Relaxed structures from a DFT study of the aqueous oxidation of the Si-Si bond of Si(SiH3)(OH)2-SiH3 (a cluster model of silicon) by H2O2 with NH3; 3 further explicit waters, its parts already together, multistep oxidation

They can include metastable forms and fragments. Learned potentials proposed many of the starting structures.

The reactants' complex (19 H, 1 N, 7 O and 3 Si atoms, singlet), relaxed in B3LYP-D4 in a continuum of water:
30
pbc="F F F"
O 0.743 2.091 -0.247
Si -0.636 1.155 -0.213
O -0.43 -0.236 0.59
Si -2.246 2.527 0.839
Si -1.259 0.715 -2.456
O 2.294 -1.803 -1.569
O 2.995 -2.297 -0.409
N -1.559 -0.874 2.857
O 2.741 0.912 -1.652
O -0.208 -2.38 -0.914
O 2.039 -0.688 1.489
H 1.499 1.708 -0.764
H -1.415 -0.133 3.552
H -2.467 3.804 0.103
H -3.561 1.83 0.922
H -1.845 2.876 2.233
H -0.183 0.004 -3.205
H -2.486 -0.128 -2.538
H -1.547 1.976 -3.197
H 1.34 -2.068 -1.386
H 2.491 0.168 1.524
H -1.096 -0.596 1.904
H -2.568 -1.017 2.733
H -1.144 -1.742 3.211
H 2.721 1.168 -2.587
H 2.559 -0.059 -1.65
H -0.242 -3.167 -0.351
H -0.341 -1.597 -0.294
H 1.115 -0.479 1.161
H 2.696 -1.669 0.315

The products' complex (19 H, 1 N, 7 O and 3 Si atoms, singlet), relaxed in B3LYP-D4 in a continuum of water:
30
pbc="F F F"
O -1.161 0.136 -1.874
Si -0.591 1.004 -0.584
O 0.85 0.511 -0.085
Si -0.605 3.25 -1.263
Si -2.011 0.824 2.237
O -1.723 0.854 0.624
O -0.982 -2.914 1.051
N 1.954 -1.441 -1.539
O 1.04 -1.286 1.835
O 2.838 2.255 0.23
O -0.679 -2.561 -1.613
H -1.816 -2.544 1.379
H -1.065 -0.848 -1.838
H -0.249 4.142 -0.124
H -1.944 3.681 -1.757
H 0.375 3.511 -2.354
H -0.793 1.189 3.003
H -2.449 -0.535 2.641
H -3.09 1.792 2.554
H 1.138 -2.058 -1.715
H -0.276 -2.315 1.412
H 1.594 -0.604 -0.97
H 2.352 -1.128 -2.43
H 2.67 -1.952 -1.014
H 0.972 -0.545 1.159
H 0.977 -0.86 2.702
H 2.592 2.826 0.972
H 2.075 1.617 0.136
H -0.854 -2.758 -0.653
H -1.14 -3.244 -2.121

An intermediate (19 H, 1 N, 7 O and 3 Si atoms, singlet), relaxed in B3LYP-D4 in a continuum of water:
30
pbc="F F F"
O 0.768 0.725 -1.23
Si 0.392 1.173 0.378
O -1.139 1.913 -0.146
Si 1.363 3.197 1.103
Si -0.868 -0.131 1.924
O 1.812 0.13 1.022
O 3.073 0.318 0.297
N -1.138 -1.122 -2.194
O -0.483 -3.42 -0.691
O 1.634 -2.567 0.806
O -3.233 0.377 -0.949
H 1.671 0.377 -1.312
H -1.046 2.533 -0.886
H 0.684 3.676 2.343
H 2.818 3.113 1.434
H 1.215 4.292 0.098
H -1.895 0.712 2.602
H -1.617 -1.207 1.213
H -0.09 -0.799 3.003
H 1.604 -2.906 1.713
H 3.505 1.03 0.804
H -1.194 -1.292 -3.202
H -0.371 -0.446 -1.981
H -2.028 -0.7 -1.852
H 0.287 -3.128 -0.138
H -0.943 -2.017 -1.689
H 1.689 -1.58 0.903
H -0.149 -4.162 -1.217
H -2.52 0.996 -0.637
H -3.803 0.913 -1.52
